Relaxed structures from a DFT study of MoCl5 adsorbed on bare TiN(100)

They can include metastable forms and reference structures, such as a clean host or a free molecule. Learned potentials proposed many of the starting structures, and made any amorphous part.

A slab (Cl5MoN52Ti52, net moment 0.9 μB), relaxed in rev-vdW-DF2 with the first 52 atoms held:
110
Lattice="10.7851 0 0 0 10.7851 0 0 0 27.0378" pbc="T T F"
N 0 0 5.007
Ti 2.074 0.415 5.007
N 4.148 0.829 5.007
Ti 6.222 1.245 5.007
N 8.297 1.659 5.007
Ti 10.37 2.074 5.007
N 1.659 2.489 5.007
Ti 3.733 2.904 5.007
N 5.807 3.319 5.007
Ti 7.881 3.733 5.007
N 9.955 4.148 5.007
Ti 1.245 4.563 5.007
N 3.319 4.978 5.007
Ti 5.393 5.393 5.007
N 7.466 5.807 5.007
Ti 9.54 6.222 5.007
N 0.829 6.637 5.007
Ti 2.904 7.052 5.007
N 4.978 7.466 5.007
Ti 7.052 7.881 5.007
N 9.126 8.297 5.007
Ti 0.415 8.711 5.007
N 2.489 9.126 5.007
Ti 4.563 9.54 5.007
N 6.637 9.955 5.007
Ti 8.711 10.37 5.007
Ti 0 0 7.122
N 2.074 0.415 7.122
Ti 4.148 0.829 7.122
N 6.222 1.245 7.122
Ti 8.297 1.659 7.122
N 10.37 2.074 7.122
Ti 1.659 2.489 7.122
N 3.733 2.904 7.122
Ti 5.807 3.319 7.122
N 7.881 3.733 7.122
Ti 9.955 4.148 7.122
N 1.245 4.563 7.122
Ti 3.319 4.978 7.122
N 5.393 5.393 7.122
Ti 7.466 5.807 7.122
N 9.54 6.222 7.122
Ti 0.829 6.637 7.122
N 2.904 7.052 7.122
Ti 4.978 7.466 7.122
N 7.052 7.881 7.122
Ti 9.126 8.297 7.122
N 0.415 8.711 7.122
Ti 2.489 9.126 7.122
N 4.563 9.54 7.122
Ti 6.637 9.955 7.122
N 8.711 10.37 7.122
N 0 0 9.246
Ti 2.069 0.421 9.228
Ti 6.22 1.262 9.22
Ti 10.364 2.069 9.228
Ti 3.751 2.937 9.229
Ti 7.848 3.751 9.229
Ti 1.262 4.565 9.22
Ti 9.523 6.22 9.221
Ti 2.937 7.034 9.229
Ti 7.034 7.848 9.229
Ti 0.421 8.716 9.228
Ti 4.565 9.523 9.221
Ti 8.716 10.364 9.229
N 4.147 0.833 9.251
N 8.293 1.663 9.25
N 1.663 2.492 9.25
N 5.804 3.325 9.282
N 9.952 4.147 9.251
N 3.325 4.981 9.281
N 7.46 5.804 9.282
N 0.833 6.638 9.251
N 4.981 7.46 9.282
N 9.122 8.293 9.25
N 2.492 9.122 9.25
N 6.638 9.952 9.251
Ti 5.393 5.392 9.385
Ti 0 0 11.244
Ti 4.141 0.826 11.234
Ti 8.306 1.65 11.239
Ti 1.65 2.479 11.239
Ti 9.959 4.141 11.234
Ti 0.826 6.644 11.234
Ti 9.135 8.306 11.239
Ti 2.479 9.135 11.239
Ti 6.644 9.959 11.234
N 6.228 1.214 11.322
N 3.719 2.884 11.335
N 7.901 3.719 11.335
N 1.214 4.557 11.322
N 9.571 6.228 11.322
N 2.884 7.066 11.335
N 7.066 7.901 11.335
N 4.557 9.571 11.323
N 2.073 0.416 11.386
N 10.369 2.073 11.386
Ti 5.814 3.285 11.431
Ti 3.284 4.971 11.43
N 5.393 5.392 11.417
Ti 7.5 5.814 11.431
Ti 4.971 7.501 11.43
N 0.416 8.712 11.386
N 8.712 10.369 11.386
Mo 5.393 5.392 13.595
Cl 5.869 3.007 13.822
Cl 3.009 4.917 13.821
Cl 7.778 5.867 13.822
Cl 4.918 7.777 13.822
Cl 5.393 5.392 15.96

A slab (Cl5MoN52Ti52, net moment 1.2 μB), relaxed in vdW-DF2 with the first 52 atoms held:
110
Lattice="11.0371 0 0 0 11.0371 0 0 0 27.6696" pbc="T T F"
N 0 0 5.124
Ti 2.122 0.424 5.124
N 4.245 0.849 5.124
Ti 6.367 1.274 5.124
N 8.491 1.698 5.124
Ti 10.613 2.122 5.124
N 1.698 2.547 5.124
Ti 3.821 2.972 5.124
N 5.943 3.396 5.124
Ti 8.065 3.821 5.124
N 10.188 4.245 5.124
Ti 1.274 4.67 5.124
N 3.396 5.094 5.124
Ti 5.519 5.519 5.124
N 7.641 5.943 5.124
Ti 9.763 6.367 5.124
N 0.849 6.792 5.124
Ti 2.972 7.217 5.124
N 5.094 7.641 5.124
Ti 7.217 8.065 5.124
N 9.339 8.491 5.124
Ti 0.424 8.915 5.124
N 2.547 9.339 5.124
Ti 4.67 9.763 5.124
N 6.792 10.188 5.124
Ti 8.915 10.613 5.124
Ti 0 0 7.288
N 2.122 0.424 7.288
Ti 4.245 0.849 7.288
N 6.367 1.274 7.288
Ti 8.491 1.698 7.288
N 10.613 2.122 7.288
Ti 1.698 2.547 7.288
N 3.821 2.972 7.288
Ti 5.943 3.396 7.288
N 8.065 3.821 7.288
Ti 10.188 4.245 7.288
N 1.274 4.67 7.288
Ti 3.396 5.094 7.288
N 5.519 5.519 7.288
Ti 7.641 5.943 7.288
N 9.763 6.367 7.288
Ti 0.849 6.792 7.288
N 2.972 7.217 7.288
Ti 5.094 7.641 7.288
N 7.217 8.065 7.288
Ti 9.339 8.491 7.288
N 0.424 8.915 7.288
Ti 2.547 9.339 7.288
N 4.67 9.763 7.288
Ti 6.792 10.188 7.288
N 8.915 10.613 7.288
Ti 2.116 0.432 9.44
Ti 6.366 1.299 9.44
Ti 10.605 2.116 9.44
Ti 1.299 4.671 9.44
Ti 9.738 6.366 9.44
Ti 0.432 8.921 9.44
Ti 4.671 9.738 9.44
Ti 8.921 10.605 9.44
N 0 0 9.469
N 4.244 0.852 9.475
N 8.487 1.703 9.474
N 1.703 2.55 9.474
Ti 3.847 3.018 9.457
N 5.938 3.407 9.509
Ti 8.019 3.847 9.457
N 10.185 4.244 9.475
N 3.407 5.099 9.509
N 7.63 5.938 9.51
N 0.852 6.793 9.475
Ti 3.018 7.19 9.457
N 5.099 7.63 9.509
Ti 7.19 8.019 9.457
N 9.334 8.487 9.474
N 2.55 9.334 9.474
N 6.793 10.185 9.475
Ti 5.519 5.518 9.671
Ti 0 0 11.51
Ti 4.232 0.833 11.496
Ti 8.509 1.693 11.503
Ti 1.693 2.528 11.503
Ti 10.204 4.232 11.496
Ti 0.833 6.805 11.496
Ti 9.345 8.509 11.503
Ti 2.528 9.345 11.503
Ti 6.805 10.204 11.496
N 2.119 0.424 11.637
N 6.376 1.241 11.581
N 10.613 2.119 11.637
N 3.805 2.947 11.595
N 8.09 3.805 11.595
N 1.241 4.661 11.581
N 9.796 6.376 11.581
N 2.947 7.232 11.595
N 7.232 8.09 11.595
N 0.424 8.918 11.637
N 4.661 9.796 11.581
N 8.918 10.613 11.637
Ti 5.951 3.326 11.713
Ti 3.325 5.086 11.713
Ti 7.711 5.951 11.714
Ti 5.086 7.711 11.713
N 5.519 5.518 11.751
Mo 5.519 5.518 14.03
Cl 6.014 3.056 14.173
Cl 3.057 5.024 14.172
Cl 7.982 6.013 14.173
Cl 5.025 7.981 14.173
Cl 5.519 5.518 16.424
